Relaxed surfaces of La3SmNi4 (Pmm2)

Miller indices refer to the conventional cell with roughly a = 3.8 Å, b = 4.3 Å, c = 10.7 Å. A slab's termination, or an adsorbate's site, needn't be the most stable one. Unless it was free, the lattice is the bulk crystal's, which may come from another functional.

A (001) slab (3 La, 4 Ni and 1 Sm atoms), relaxed in r2SCAN with the first 4 atoms held:
8
Lattice="3.8089 0 0 0 4.3436 0 0 0 23.7915" pbc="T T F"
Ni 0 0 10.017
Sm 1.904 2.172 10.672
La 0 0 13.037
Ni 1.904 2.172 13.728
La 1.904 0 7.815
Ni 0 2.172 8.657
Ni 1.904 0 15.133
La 0 2.172 15.983
